Relaxed structures from a DFT study of these cases:
- 1,3-diisopropylimidazol-2-ylidene adsorbed on amorphous Al2O3 with 7.2 OH per nm²
- the reaction O-H* + IiPr → O* and (IiPr·H)* (IiPr = 1,3-diisopropylimidazol-2-ylidene) on amorphous Al2O3 with 7.2 OH per nm²

They can include metastable forms and reference structures, such as a clean host or a free molecule. Learned potentials proposed many of the starting structures, and made any amorphous part.

A slab (Al72C9H44N2O122), relaxed in r2SCAN+rVV10 with the first 104 atoms held:
249
Lattice="14.9465 0 0 -0.4733 14.8365 0 0 0 35" pbc="T T F"
H 10.179 3.767 6
H 2.469 11.185 6
H 1.038 0.044 6.198
H 8.275 7.462 6.198
H 3.041 3.541 6.731
H 10.277 10.959 6.731
O 0.355 0.411 6.761
O 10.582 3.503 6.828
O 7.592 7.829 6.761
O 2.872 10.921 6.828
H 12.92 3.476 7.071
H 5.21 10.894 7.071
O 3.419 3.941 7.52
O 10.655 11.36 7.52
H 5.532 0.909 7.611
H 12.769 8.327 7.611
O 12.959 4.206 7.703
H 6.51 6.627 7.696
O 5.249 11.624 7.703
H 13.746 14.045 7.696
O 0.908 3.279 7.923
O 9.609 5.759 7.856
O 8.144 10.697 7.923
O 1.899 13.177 7.856
O 2.869 1.349 8.008
O 5.553 1.782 8.013
O 10.106 8.767 8.008
O 12.79 9.2 8.013
O 9.796 0.95 8.106
Al 0.861 1.464 8.097
Al 9.611 2.621 8.104
O 7.967 3.343 8.13
Al 11.228 4.802 8.081
O 2.086 8.368 8.106
Al 8.097 8.882 8.097
Al 1.901 10.039 8.104
O 0.257 10.761 8.13
Al 3.518 12.22 8.081
O 6.422 5.827 8.281
O 13.659 13.245 8.281
Al 8.092 5.105 8.485
Al 0.382 12.523 8.485
Al 4.02 2.601 8.626
O 11.853 6.381 8.639
Al 11.257 10.019 8.626
O 4.143 13.8 8.639
O 14.058 1.818 8.656
O 6.348 9.236 8.656
Al 2.06 4.405 8.78
Al 10.14 7.227 8.85
Al 9.296 11.824 8.78
Al 2.43 14.646 8.85
Al 14.329 3.702 8.858
Al 6.62 11.12 8.858
O 3.364 5.818 9.201
O 10.6 13.236 9.201
Al 6.812 2.434 9.336
O 10.482 3.667 9.326
Al 14.048 9.853 9.336
O 2.772 11.086 9.326
Al 10.332 0.011 9.432
O 1.192 0.202 9.424
Al 2.622 7.429 9.432
O 8.428 7.62 9.424
O 5.396 3.583 9.509
O 0.506 5.039 9.528
Al 5.085 5.312 9.5
O 12.633 11.001 9.509
O 7.743 12.458 9.528
Al 12.322 12.73 9.5
O 2.82 3.28 9.972
O 10.057 10.698 9.972
Al 12.64 7.015 10.114
Al 4.93 14.433 10.114
O 6.635 0.832 10.174
Al 13.199 1.684 10.16
O 8.344 5.219 10.245
O 13.872 8.251 10.174
Al 5.489 9.102 10.16
O 0.634 12.638 10.245
O 11.574 0.961 10.329
O 3.864 8.38 10.329
O 13.266 3.426 10.36
O 5.556 10.844 10.36
O 3.74 0.205 10.503
O 10.977 7.623 10.503
O 8.234 2.634 10.619
O 0.524 10.052 10.619
Al 7.493 6.852 10.739
O 1.411 7.275 10.674
Al -0.216 14.27 10.739
O 8.648 14.694 10.674
Al 9.451 3.925 10.782
Al 1.741 11.344 10.782
O 5.783 6.028 10.955
O 13.02 13.446 10.955
O 13.334 5.786 11.122
O 5.624 13.205 11.122
Al 0.322 5.853 11.183
Al 7.559 13.271 11.183
O 14.385 0.993 11.252
O 6.675 8.411 11.252
Al 7.978 1.094 11.604
Al 0.268 8.512 11.604
Al 2.665 3.534 11.646
Al 9.882 10.981 11.645
Al 12.511 4.327 11.698
Al 4.803 11.746 11.703
O 2.997 11.912 11.936
O 10.707 4.461 11.954
Al 2.936 0.387 12.088
Al 11.05 0.921 12.08
Al 10.18 7.836 12.088
Al 3.343 8.341 12.08
O 1.129 4.365 12.194
O 8.623 6.933 12.214
O 8.355 11.813 12.216
O 0.903 14.352 12.203
O 4 4.328 12.509
O 11.239 11.764 12.493
O 9.549 1.703 12.562
O 2.836 2.076 12.58
O 0.143 6.919 12.621
O 1.846 9.122 12.57
O 10.068 9.526 12.581
O 7.384 14.338 12.624
O 12.361 2.053 12.659
Al 5.18 5.746 12.683
O 4.657 9.448 12.651
Al 12.424 13.17 12.688
O 6.604 1.675 12.752
O 13.89 9.123 12.782
Al 13.953 1.246 12.897
Al 6.245 8.658 12.902
O 3.718 6.912 13.054
O 10.962 14.344 13.064
O 11.386 7.209 13.181
O 3.631 14.532 13.213
O 6.634 4.753 13.326
O 13.901 12.2 13.327
O 12.698 4.531 13.511
O 6.227 7.058 13.526
O 5.029 11.931 13.478
O 13.467 14.492 13.535
Al 7.811 6.279 13.703
Al 0.116 13.719 13.702
Al 5.411 0.742 13.78
Al 6.629 3.086 13.818
Al 10.834 4.851 13.807
Al 12.664 8.224 13.783
Al 13.907 10.543 13.842
Al 3.258 12.409 13.805
Al 0.683 3.85 13.874
Al 7.872 11.312 13.91
O 14.485 2.516 13.968
O 6.807 9.913 13.964
Al 10.899 10.849 14.03
Al 3.672 3.433 14.057
Al 9.477 2.043 14.302
O 9.105 5.15 14.324
Al 0.347 6.9 14.325
Al 1.808 9.521 14.306
Al 7.552 14.274 14.325
Al 4.855 10.286 14.404
O 1.459 12.649 14.355
O 5.045 2.425 14.499
Al 12.557 2.798 14.461
O 10.793 3.164 14.539
O 12.307 9.891 14.501
O 3.098 10.666 14.527
H 8.687 4.254 14.648
H 1.071 11.733 14.642
O 8.061 2.902 14.791
O 2.053 3.124 14.795
O 0.112 5.218 14.804
O 0.394 10.382 14.808
O 9.282 10.565 14.779
O 1.321 0.079 14.901
O 9.493 0.327 14.877
O 3.957 5.089 14.915
Al 3.514 7.009 14.916
O 13.626 7.229 14.922
O 8.547 7.443 14.931
O 1.792 7.778 14.882
O 11.202 12.504 14.899
O 7.366 12.645 14.932
Al 10.738 14.394 14.932
O 5.927 14.686 14.946
Al 13.166 5.449 15.08
O 4.582 8.552 15.132
O 12.315 1.107 15.174
O 11.385 5.749 15.332
O 3.701 13.195 15.439
Al 8.758 9.066 15.598
Al 1.516 1.648 15.66
Al 5.507 12.984 15.656
Al 9.873 6.534 15.845
Al 2.117 13.921 15.846
O 13.109 3.809 15.943
H 3.995 5.058 15.888
O 5.427 11.137 15.942
H 11.282 12.431 15.865
H 12.797 0.926 15.989
H 4.819 8.494 16.066
H 13.909 3.418 16.35
O 10.291 8.318 16.285
H 6.227 10.711 16.317
O 2.977 0.855 16.429
H 7.672 0.466 16.693
O 3.614 6.733 16.692
O 10.856 14.078 16.689
O 0.31 2.187 16.793
O 7.608 9.559 16.807
H 10.935 8.655 16.907
H 5.783 1.953 17.011
H 3.574 1.136 17.122
H 7.264 2.877 17.201
H 2.903 7.083 17.228
H 1.041 12.361 17.229
O 9.191 5.845 17.269
O 1.359 13.263 17.253
H 10.501 14.728 17.293
H 7.362 8.886 17.447
H 3.875 11.532 17.547
H 0.178 1.671 17.589
C 6.662 2.085 17.645
H 9.559 5.027 17.599
C 7.469 0.797 17.705
C 5.614 13.5 17.699
H 9.43 1.633 17.862
N 6.193 14.563 18.323
C 8.789 0.966 18.442
H 6 10.465 18.435
H 9.29 0.004 18.562
H 6.349 2.4 18.644
C 4.162 11.608 18.594
N 4.933 12.869 18.7
H 4.551 9.496 18.754
C 5.057 10.437 18.978
H 2.296 10.796 19.227
H 2.329 12.557 19.252
H 8.654 1.416 19.428
C 2.914 11.664 19.462
C 5.888 14.586 19.663
C 5.099 13.515 19.9
H 5.275 10.457 20.049
H 6.722 0.515 20.326
H 3.154 11.605 20.526
H 4.645 13.171 20.811

A slab (Al72C9H44N2O122), relaxed in r2SCAN+rVV10 with the first 104 atoms held:
249
Lattice="14.9465 0 0 -0.4733 14.8365 0 0 0 35" pbc="T T F"
H 10.179 3.767 6
H 2.469 11.185 6
H 1.038 0.044 6.198
H 8.275 7.462 6.198
H 3.041 3.541 6.731
H 10.277 10.959 6.731
O 0.355 0.411 6.761
O 10.582 3.503 6.828
O 7.592 7.829 6.761
O 2.872 10.921 6.828
H 12.92 3.476 7.071
H 5.21 10.894 7.071
O 3.419 3.941 7.52
O 10.655 11.36 7.52
H 5.532 0.909 7.611
H 12.769 8.327 7.611
O 12.959 4.206 7.703
H 6.51 6.627 7.696
O 5.249 11.624 7.703
H 13.746 14.045 7.696
O 0.908 3.279 7.923
O 9.609 5.759 7.856
O 8.144 10.697 7.923
O 1.899 13.177 7.856
O 2.869 1.349 8.008
O 5.553 1.782 8.013
O 10.106 8.767 8.008
O 12.79 9.2 8.013
O 9.796 0.95 8.106
Al 0.861 1.464 8.097
Al 9.611 2.621 8.104
O 7.967 3.343 8.13
Al 11.228 4.802 8.081
O 2.086 8.368 8.106
Al 8.097 8.882 8.097
Al 1.901 10.039 8.104
O 0.257 10.761 8.13
Al 3.518 12.22 8.081
O 6.422 5.827 8.281
O 13.659 13.245 8.281
Al 8.092 5.105 8.485
Al 0.382 12.523 8.485
Al 4.02 2.601 8.626
O 11.853 6.381 8.639
Al 11.257 10.019 8.626
O 4.143 13.8 8.639
O 14.058 1.818 8.656
O 6.348 9.236 8.656
Al 2.06 4.405 8.78
Al 10.14 7.227 8.85
Al 9.296 11.824 8.78
Al 2.43 14.646 8.85
Al 14.329 3.702 8.858
Al 6.62 11.12 8.858
O 3.364 5.818 9.201
O 10.6 13.236 9.201
Al 6.812 2.434 9.336
O 10.482 3.667 9.326
Al 14.048 9.853 9.336
O 2.772 11.086 9.326
Al 10.332 0.011 9.432
O 1.192 0.202 9.424
Al 2.622 7.429 9.432
O 8.428 7.62 9.424
O 5.396 3.583 9.509
O 0.506 5.039 9.528
Al 5.085 5.312 9.5
O 12.633 11.001 9.509
O 7.743 12.458 9.528
Al 12.322 12.73 9.5
O 2.82 3.28 9.972
O 10.057 10.698 9.972
Al 12.64 7.015 10.114
Al 4.93 14.433 10.114
O 6.635 0.832 10.174
Al 13.199 1.684 10.16
O 8.344 5.219 10.245
O 13.872 8.251 10.174
Al 5.489 9.102 10.16
O 0.634 12.638 10.245
O 11.574 0.961 10.329
O 3.864 8.38 10.329
O 13.266 3.426 10.36
O 5.556 10.844 10.36
O 3.74 0.205 10.503
O 10.977 7.623 10.503
O 8.234 2.634 10.619
O 0.524 10.052 10.619
Al 7.493 6.852 10.739
O 1.411 7.275 10.674
Al -0.216 14.27 10.739
O 8.648 14.694 10.674
Al 9.451 3.925 10.782
Al 1.741 11.344 10.782
O 5.783 6.028 10.955
O 13.02 13.446 10.955
O 13.334 5.786 11.122
O 5.624 13.205 11.122
Al 0.322 5.853 11.183
Al 7.559 13.271 11.183
O 14.385 0.993 11.252
O 6.675 8.411 11.252
Al 7.978 1.094 11.604
Al 0.268 8.512 11.604
Al 2.655 3.547 11.642
Al 9.905 10.981 11.643
Al 12.51 4.332 11.699
Al 4.804 11.743 11.698
O 10.716 4.45 11.944
O 2.998 11.888 11.948
Al 2.934 0.404 12.082
Al 11.045 0.918 12.085
Al 10.185 7.837 12.094
Al 3.34 8.333 12.081
O 1.116 4.369 12.187
O 8.62 6.956 12.212
O 8.369 11.801 12.194
O 0.902 14.357 12.222
O 3.987 4.34 12.506
O 11.254 11.759 12.501
O 9.544 1.692 12.578
O 2.818 2.089 12.573
O 0.15 6.918 12.622
O 1.843 9.118 12.568
O 10.077 9.531 12.581
O 7.378 14.342 12.621
O 6.6 1.687 12.75
O 12.36 2.034 12.674
Al 5.192 5.745 12.69
O 4.645 9.458 12.658
Al 12.423 13.172 12.685
O 13.891 9.114 12.775
Al 13.953 1.241 12.896
Al 6.248 8.656 12.896
O 3.725 6.917 13.067
O 10.96 14.336 13.063
O 11.408 7.217 13.165
O 3.64 14.576 13.192
O 13.902 12.202 13.318
O 6.597 4.749 13.354
O 12.698 4.516 13.511
O 6.241 7.065 13.531
O 4.993 11.964 13.506
O 13.462 14.49 13.534
Al 7.842 6.306 13.733
Al 0.102 13.714 13.72
Al 5.413 0.764 13.767
Al 6.629 3.087 13.839
Al 10.813 4.841 13.815
Al 12.662 8.226 13.803
Al 13.903 10.542 13.81
Al 3.148 12.317 13.798
Al 0.672 3.846 13.865
O 6.749 9.954 13.929
Al 7.928 11.248 13.878
O 14.492 2.5 13.972
Al 3.668 3.437 14.045
Al 10.911 10.837 14.042
O 9.076 5.082 14.193
Al 9.474 2.039 14.325
Al 0.339 6.883 14.325
Al 1.785 9.486 14.304
O 1.421 12.609 14.342
Al 7.579 14.291 14.323
Al 4.852 10.217 14.442
O 5.034 2.422 14.512
Al 12.551 2.785 14.465
O 12.334 9.904 14.5
O 3.092 10.616 14.528
O 10.792 3.156 14.553
H 8.668 4.233 14.578
H 1.013 11.701 14.66
O 8.036 2.845 14.818
O 2.048 3.129 14.775
O 0.103 5.206 14.802
O 0.379 10.364 14.799
O 9.3 10.55 14.782
O 7.349 12.618 14.807
O 9.506 0.311 14.889
O 3.934 5.084 14.927
Al 3.503 6.984 14.93
O 13.631 7.226 14.933
O 1.784 7.762 14.887
O 11.204 12.504 14.908
Al 10.747 14.388 14.933
O 5.913 14.629 14.912
O 1.278 0.024 14.992
O 8.59 7.424 14.962
Al 13.153 5.44 15.075
Al 5.472 12.842 15.096
O 12.312 1.088 15.186
O 4.587 8.522 15.166
O 11.381 5.751 15.312
O 3.702 13.17 15.362
Al 1.531 1.65 15.641
Al 8.905 9.04 15.704
Al 2.183 13.954 15.849
O 13.111 3.797 15.944
H 3.96 5.032 15.898
O 5.417 11.196 15.942
H 11.219 12.434 15.878
Al 10.017 6.709 15.961
H 12.588 0.988 16.106
H 4.857 8.43 16.088
O 3.069 0.907 16.298
H 13.923 3.421 16.341
H 6.24 10.8 16.307
O 10.379 8.385 16.384
H 3.89 1.3 16.595
O 3.586 6.71 16.705
O 10.834 14.098 16.711
O 0.378 2.216 16.811
O 7.618 9.613 16.76
H 13.514 10.032 16.87
H 14.133 12.434 16.962
H 2.935 7.146 17.253
H 0.935 10.562 17.258
O 1.535 13.25 17.288
H 10.186 14.541 17.259
H 9.462 4.935 17.388
O 9.38 5.889 17.357
H 7.293 8.966 17.39
H 0.196 1.668 17.575
H 11.472 8.841 17.558
H 12.502 12.204 17.648
H 2.083 12.592 17.715
C 13.83 10.489 17.81
C 13.564 11.984 17.774
H 0.489 9.064 18.095
C 0.34 10.145 18.068
C 11.908 9.1 18.553
H 13.909 12.465 18.692
H 9.968 7.519 18.787
N 12.969 9.857 18.835
H 0.69 10.578 19.009
H 8.806 9.613 19.411
N 11.338 8.743 19.708
C 10.108 7.927 19.789
C 8.927 8.816 20.146
H 8.018 8.214 20.152
C 13.077 9.994 20.2
H 11.18 6.184 20.486
H 9.431 6.121 20.694
H 13.861 10.567 20.66
C 10.302 6.772 20.754
C 12.05 9.292 20.75
H 9.046 9.261 21.138
H 10.402 7.112 21.788
H 11.78 9.136 21.779

A slab (Al72C9H44N2O122), relaxed in r2SCAN+rVV10 with the first 104 atoms held:
249
Lattice="14.9465 0 0 -0.4733 14.8365 0 0 0 35" pbc="T T F"
H 10.179 3.767 6
H 2.469 11.185 6
H 1.038 0.044 6.198
H 8.275 7.462 6.198
H 3.041 3.541 6.731
H 10.277 10.959 6.731
O 0.355 0.411 6.761
O 10.582 3.503 6.828
O 7.592 7.829 6.761
O 2.872 10.921 6.828
H 12.92 3.476 7.071
H 5.21 10.894 7.071
O 3.419 3.941 7.52
O 10.655 11.36 7.52
H 5.532 0.909 7.611
H 12.769 8.327 7.611
O 12.959 4.206 7.703
H 6.51 6.627 7.696
O 5.249 11.624 7.703
H 13.746 14.045 7.696
O 0.908 3.279 7.923
O 9.609 5.759 7.856
O 8.144 10.697 7.923
O 1.899 13.177 7.856
O 2.869 1.349 8.008
O 5.553 1.782 8.013
O 10.106 8.767 8.008
O 12.79 9.2 8.013
O 9.796 0.95 8.106
Al 0.861 1.464 8.097
Al 9.611 2.621 8.104
O 7.967 3.343 8.13
Al 11.228 4.802 8.081
O 2.086 8.368 8.106
Al 8.097 8.882 8.097
Al 1.901 10.039 8.104
O 0.257 10.761 8.13
Al 3.518 12.22 8.081
O 6.422 5.827 8.281
O 13.659 13.245 8.281
Al 8.092 5.105 8.485
Al 0.382 12.523 8.485
Al 4.02 2.601 8.626
O 11.853 6.381 8.639
Al 11.257 10.019 8.626
O 4.143 13.8 8.639
O 14.058 1.818 8.656
O 6.348 9.236 8.656
Al 2.06 4.405 8.78
Al 10.14 7.227 8.85
Al 9.296 11.824 8.78
Al 2.43 14.646 8.85
Al 14.329 3.702 8.858
Al 6.62 11.12 8.858
O 3.364 5.818 9.201
O 10.6 13.236 9.201
Al 6.812 2.434 9.336
O 10.482 3.667 9.326
Al 14.048 9.853 9.336
O 2.772 11.086 9.326
Al 10.332 0.011 9.432
O 1.192 0.202 9.424
Al 2.622 7.429 9.432
O 8.428 7.62 9.424
O 5.396 3.583 9.509
O 0.506 5.039 9.528
Al 5.085 5.312 9.5
O 12.633 11.001 9.509
O 7.743 12.458 9.528
Al 12.322 12.73 9.5
O 2.82 3.28 9.972
O 10.057 10.698 9.972
Al 12.64 7.015 10.114
Al 4.93 14.433 10.114
O 6.635 0.832 10.174
Al 13.199 1.684 10.16
O 8.344 5.219 10.245
O 13.872 8.251 10.174
Al 5.489 9.102 10.16
O 0.634 12.638 10.245
O 11.574 0.961 10.329
O 3.864 8.38 10.329
O 13.266 3.426 10.36
O 5.556 10.844 10.36
O 3.74 0.205 10.503
O 10.977 7.623 10.503
O 8.234 2.634 10.619
O 0.524 10.052 10.619
Al 7.493 6.852 10.739
O 1.411 7.275 10.674
Al -0.216 14.27 10.739
O 8.648 14.694 10.674
Al 9.451 3.925 10.782
Al 1.741 11.344 10.782
O 5.783 6.028 10.955
O 13.02 13.446 10.955
O 13.334 5.786 11.122
O 5.624 13.205 11.122
Al 0.322 5.853 11.183
Al 7.559 13.271 11.183
O 14.385 0.993 11.252
O 6.675 8.411 11.252
Al 7.978 1.094 11.604
Al 0.268 8.512 11.604
Al 2.653 3.549 11.641
Al 9.905 10.987 11.64
Al 12.507 4.335 11.694
Al 4.805 11.738 11.701
O 10.72 4.453 11.938
O 2.996 11.885 11.952
Al 2.932 0.405 12.082
Al 11.041 0.919 12.081
Al 10.188 7.839 12.094
Al 3.344 8.338 12.085
O 1.112 4.365 12.187
O 8.622 6.967 12.211
O 8.372 11.794 12.207
O 0.897 14.356 12.232
O 3.979 4.345 12.508
O 11.26 11.756 12.498
O 9.544 1.699 12.573
O 2.808 2.09 12.57
O 0.15 6.918 12.621
O 1.84 9.117 12.568
O 4.647 9.473 12.644
O 10.092 9.537 12.582
O 7.376 14.341 12.616
O 12.358 2.028 12.677
Al 5.192 5.748 12.697
Al 12.42 13.171 12.677
O 6.602 1.688 12.752
O 13.891 9.117 12.773
Al 13.953 1.236 12.896
Al 6.241 8.66 12.894
O 3.739 6.929 13.082
O 10.958 14.334 13.053
O 11.417 7.21 13.154
O 3.64 14.586 13.191
O 13.889 12.199 13.331
O 6.586 4.753 13.36
O 12.698 4.514 13.505
O 6.254 7.073 13.545
O 4.991 11.962 13.509
O 13.456 14.486 13.537
Al 7.859 6.316 13.74
Al 0.095 13.706 13.73
Al 5.41 0.768 13.769
Al 6.624 3.091 13.84
Al 10.813 4.856 13.814
Al 12.672 8.216 13.79
Al 13.894 10.536 13.819
Al 3.145 12.298 13.803
Al 0.675 3.83 13.864
O 6.743 9.951 13.94
Al 7.934 11.233 13.898
O 14.486 2.492 13.976
Al 3.661 3.434 14.046
Al 10.889 10.807 14.023
O 9.073 5.067 14.15
Al 9.467 2.051 14.318
Al 0.357 6.876 14.321
Al 1.778 9.481 14.307
Al 7.572 14.291 14.318
O 1.417 12.596 14.354
O 5.03 2.425 14.511
Al 12.541 2.778 14.459
O 12.321 9.89 14.497
Al 4.86 10.22 14.453
O 3.098 10.592 14.531
O 10.789 3.164 14.553
H 8.664 4.231 14.558
H 1.004 11.681 14.668
O 8.03 2.848 14.82
O 2.044 3.107 14.78
O 0.109 5.198 14.794
O 0.375 10.363 14.799
O 9.295 10.501 14.8
O 7.355 12.617 14.807
O 9.49 0.323 14.874
O 3.917 5.079 14.929
O 13.644 7.221 14.921
O 1.8 7.76 14.882
O 11.09 12.496 14.902
Al 10.715 14.387 14.913
O 5.91 14.628 14.911
O 1.257 0 15.028
Al 3.521 6.99 14.959
O 8.63 7.406 14.977
Al 13.159 5.436 15.053
Al 5.471 12.844 15.094
O 12.29 1.077 15.191
O 4.637 8.527 15.192
O 11.39 5.769 15.314
O 3.699 13.164 15.353
Al 1.533 1.634 15.657
H 5.319 8.316 15.843
Al 8.904 9.008 15.763
O 13.111 3.791 15.938
H 4.021 5.012 15.893
O 5.414 11.212 15.947
H 10.99 12.429 15.867
Al 2.171 13.916 15.86
Al 10.02 6.692 16.04
H 12.49 1.014 16.133
H 14.034 12.141 16.216
O 3.059 0.873 16.314
H 13.928 3.41 16.317
H 6.22 10.797 16.327
O 10.335 8.36 16.534
H 3.862 1.253 16.672
O 3.561 6.65 16.713
O 7.518 9.545 16.718
O 10.737 14.111 16.706
O 0.393 2.227 16.833
H 11.916 10.952 16.843
H 12.856 13.25 16.964
C 13.502 12.39 17.135
H 10.042 14.555 17.193
H 9.462 4.793 17.283
O 9.386 5.745 17.338
H 0.66 5.942 17.345
H 3.567 7.392 17.316
O 1.618 13.149 17.316
H 13.046 6.176 17.37
H 11.886 8.565 17.469
H 0.184 1.658 17.575
H 7.503 9.228 17.623
C 12.644 11.236 17.605
H 2.298 12.605 17.717
C 12.927 8.788 17.763
N 13.457 10.012 17.772
H 14.252 12.67 17.874
N 13.898 7.918 18.056
C -0.148 9.929 18.058
H 0.485 10.8 18.066
H 14.779 4.638 18.186
C 0.037 5.708 18.21
C 13.671 6.467 18.221
C 0.131 8.609 18.238
H 1.061 8.111 18.441
H 11.293 12.431 18.744
C 11.916 11.551 18.904
H 0.611 5.914 19.116
H 11.281 10.719 19.211
H 11.893 6.718 19.439
C 12.857 6.213 19.483
H 12.669 5.143 19.577
H 12.631 11.768 19.701
H 13.406 6.55 20.364

A slab (Al72C9H44N2O122), relaxed in r2SCAN+rVV10 with the first 104 atoms held:
249
Lattice="14.9465 0 0 -0.4733 14.8365 0 0 0 35" pbc="T T F"
H 10.179 3.767 6
H 2.469 11.185 6
H 1.038 0.044 6.198
H 8.275 7.462 6.198
H 3.041 3.541 6.731
H 10.277 10.959 6.731
O 0.355 0.411 6.761
O 10.582 3.503 6.828
O 7.592 7.829 6.761
O 2.872 10.921 6.828
H 12.92 3.476 7.071
H 5.21 10.894 7.071
O 3.419 3.941 7.52
O 10.655 11.36 7.52
H 5.532 0.909 7.611
H 12.769 8.327 7.611
O 12.959 4.206 7.703
H 6.51 6.627 7.696
O 5.249 11.624 7.703
H 13.746 14.045 7.696
O 0.908 3.279 7.923
O 9.609 5.759 7.856
O 8.144 10.697 7.923
O 1.899 13.177 7.856
O 2.869 1.349 8.008
O 5.553 1.782 8.013
O 10.106 8.767 8.008
O 12.79 9.2 8.013
O 9.796 0.95 8.106
Al 0.861 1.464 8.097
Al 9.611 2.621 8.104
O 7.967 3.343 8.13
Al 11.228 4.802 8.081
O 2.086 8.368 8.106
Al 8.097 8.882 8.097
Al 1.901 10.039 8.104
O 0.257 10.761 8.13
Al 3.518 12.22 8.081
O 6.422 5.827 8.281
O 13.659 13.245 8.281
Al 8.092 5.105 8.485
Al 0.382 12.523 8.485
Al 4.02 2.601 8.626
O 11.853 6.381 8.639
Al 11.257 10.019 8.626
O 4.143 13.8 8.639
O 14.058 1.818 8.656
O 6.348 9.236 8.656
Al 2.06 4.405 8.78
Al 10.14 7.227 8.85
Al 9.296 11.824 8.78
Al 2.43 14.646 8.85
Al 14.329 3.702 8.858
Al 6.62 11.12 8.858
O 3.364 5.818 9.201
O 10.6 13.236 9.201
Al 6.812 2.434 9.336
O 10.482 3.667 9.326
Al 14.048 9.853 9.336
O 2.772 11.086 9.326
Al 10.332 0.011 9.432
O 1.192 0.202 9.424
Al 2.622 7.429 9.432
O 8.428 7.62 9.424
O 5.396 3.583 9.509
O 0.506 5.039 9.528
Al 5.085 5.312 9.5
O 12.633 11.001 9.509
O 7.743 12.458 9.528
Al 12.322 12.73 9.5
O 2.82 3.28 9.972
O 10.057 10.698 9.972
Al 12.64 7.015 10.114
Al 4.93 14.433 10.114
O 6.635 0.832 10.174
Al 13.199 1.684 10.16
O 8.344 5.219 10.245
O 13.872 8.251 10.174
Al 5.489 9.102 10.16
O 0.634 12.638 10.245
O 11.574 0.961 10.329
O 3.864 8.38 10.329
O 13.266 3.426 10.36
O 5.556 10.844 10.36
O 3.74 0.205 10.503
O 10.977 7.623 10.503
O 8.234 2.634 10.619
O 0.524 10.052 10.619
Al 7.493 6.852 10.739
O 1.411 7.275 10.674
Al -0.216 14.27 10.739
O 8.648 14.694 10.674
Al 9.451 3.925 10.782
Al 1.741 11.344 10.782
O 5.783 6.028 10.955
O 13.02 13.446 10.955
O 13.334 5.786 11.122
O 5.624 13.205 11.122
Al 0.322 5.853 11.183
Al 7.559 13.271 11.183
O 14.385 0.993 11.252
O 6.675 8.411 11.252
Al 7.978 1.094 11.604
Al 0.268 8.512 11.604
Al 2.665 3.534 11.647
Al 9.883 10.98 11.646
Al 12.511 4.328 11.698
Al 4.803 11.746 11.703
O 2.997 11.913 11.936
O 10.707 4.461 11.953
Al 2.935 0.387 12.087
Al 11.049 0.919 12.08
Al 10.179 7.835 12.088
Al 3.343 8.341 12.079
O 1.129 4.365 12.194
O 8.622 6.933 12.215
O 8.356 11.812 12.217
O 0.901 14.352 12.205
O 4 4.328 12.511
O 11.24 11.762 12.494
O 9.549 1.701 12.564
O 2.836 2.076 12.579
O 0.143 6.919 12.621
O 1.845 9.123 12.569
O 10.068 9.524 12.581
O 7.383 14.338 12.623
O 12.361 2.048 12.663
Al 5.18 5.747 12.683
O 4.656 9.449 12.65
Al 12.424 13.169 12.686
O 6.604 1.676 12.751
O 13.888 9.122 12.782
Al 13.955 1.244 12.897
Al 6.245 8.658 12.901
O 3.718 6.913 13.054
O 10.96 14.34 13.062
O 11.384 7.206 13.182
O 3.63 14.533 13.212
O 6.633 4.754 13.328
O 13.9 12.199 13.327
O 12.699 4.53 13.51
O 6.226 7.059 13.526
O 5.028 11.931 13.479
O 13.466 14.491 13.533
Al 7.81 6.279 13.705
Al 0.114 13.719 13.704
Al 5.409 0.743 13.777
Al 6.63 3.086 13.818
Al 10.835 4.852 13.806
Al 12.663 8.221 13.783
Al 13.906 10.541 13.842
Al 3.256 12.408 13.804
Al 0.683 3.848 13.874
Al 7.873 11.311 13.911
O 14.484 2.515 13.967
O 6.806 9.914 13.964
Al 10.9 10.848 14.032
Al 3.672 3.436 14.059
Al 9.478 2.043 14.304
O 9.106 5.152 14.324
Al 0.346 6.899 14.324
Al 1.808 9.521 14.305
Al 7.551 14.273 14.324
Al 4.855 10.286 14.404
O 1.457 12.649 14.356
O 5.045 2.426 14.5
Al 12.555 2.794 14.46
O 10.791 3.167 14.539
O 12.307 9.889 14.503
O 3.097 10.666 14.525
H 8.689 4.255 14.649
H 1.069 11.732 14.642
O 8.062 2.902 14.791
O 2.054 3.122 14.794
O 0.112 5.216 14.804
O 0.393 10.38 14.808
O 9.282 10.563 14.779
O 1.318 0.077 14.907
O 9.489 0.326 14.88
O 3.953 5.091 14.92
Al 3.511 7.011 14.916
O 13.625 7.226 14.922
O 8.544 7.442 14.936
O 1.791 7.778 14.88
O 11.2 12.504 14.902
O 7.366 12.645 14.933
Al 10.733 14.392 14.928
O 5.924 14.684 14.941
Al 13.166 5.445 15.08
O 4.581 8.553 15.131
O 12.306 1.102 15.172
O 11.386 5.748 15.334
O 3.699 13.194 15.436
Al 8.76 9.065 15.6
Al 1.519 1.647 15.663
Al 5.504 12.984 15.652
Al 9.872 6.529 15.846
Al 2.117 13.919 15.848
O 13.11 3.804 15.942
H 3.984 5.061 15.893
O 5.428 11.138 15.943
H 11.259 12.436 15.87
H 12.698 0.948 16.04
H 4.814 8.494 16.066
H 13.914 3.414 16.345
O 10.291 8.314 16.287
H 6.228 10.713 16.317
O 2.983 0.851 16.427
H 7.576 0.534 16.675
O 3.604 6.741 16.695
O 10.849 14.091 16.691
O 0.325 2.203 16.801
O 7.611 9.567 16.808
H 10.943 8.652 16.899
H 5.76 2.101 17.036
H 3.582 1.132 17.118
H 7.289 2.944 17.215
H 2.889 7.095 17.222
H 1.031 12.362 17.226
O 9.189 5.834 17.267
O 1.367 13.258 17.259
H 10.366 14.668 17.279
H 7.367 8.904 17.457
H 3.892 11.506 17.545
H 0.153 1.659 17.571
H 9.578 5.029 17.605
C 7.397 0.854 17.694
C 6.652 2.18 17.66
C 5.571 13.535 17.691
H 9.395 1.601 17.875
N 6.079 14.644 18.297
C 8.723 0.945 18.433
H 6.072 10.578 18.454
H 8.707 14.795 18.527
C 4.168 11.613 18.591
H 6.369 2.505 18.664
N 4.864 12.918 18.683
H 4.682 9.531 18.787
C 5.131 10.505 18.996
H 2.351 10.697 19.217
H 2.28 12.46 19.234
H 8.605 1.368 19.433
C 2.914 11.602 19.451
C 5.704 14.709 19.619
C 4.943 13.618 19.861
H 5.344 10.557 20.067
H 6.477 0.676 20.266
H 3.15 11.562 20.517
H 4.452 13.296 20.76
